Relaxed point defects in Sc6Cu16Al7 (Fm-3m)

Each is one defect in a periodic cell, named by the atoms that it adds and removes. Nearby atoms may have rearranged, and its site needn't be the most stable one. Unless it was free, the lattice is the bulk crystal's, which may come from another functional.

One interstitial H atom (Al7Cu16HSc6), relaxed in r2SCAN with the lattice free:
30
Lattice="5.935 0 -5.935 -5.935 -5.935 0 0 5.935 -5.935" pbc="T T T"
Cu 2.041 2.038 -9.853
Cu 3.899 3.897 -9.853
Sc 0.003 0 -9.419
Cu 3.899 2.038 -7.994
Cu 2.041 3.897 -7.994
Cu -1.424 -1.426 -7.383
Cu 1.429 -1.426 -7.383
Cu -1.424 1.427 -7.383
Cu 1.429 1.427 -7.383
Sc 0.003 -3.463 -5.956
Sc -3.46 0 -5.956
Al 0.003 0 -5.956
Sc 3.466 0 -5.956
Al 2.97 2.968 -5.956
Sc 0.003 3.463 -5.956
Cu -1.424 -1.426 -4.53
Cu 1.429 -1.426 -4.53
Cu -1.424 1.427 -4.53
Cu 1.429 1.427 -4.53
Cu -2.036 -3.897 -3.918
Cu -3.894 -2.038 -3.918
Al 0.003 -2.967 -2.989
Al -2.965 0 -2.989
Al 2.97 0 -2.989
Al 0.003 2.968 -2.989
Sc 0.003 0 -2.493
Cu -3.894 -3.897 -2.059
Cu -2.036 -2.038 -2.059
Al -2.965 -2.967 -0.021
H 0.003 0 -0.021
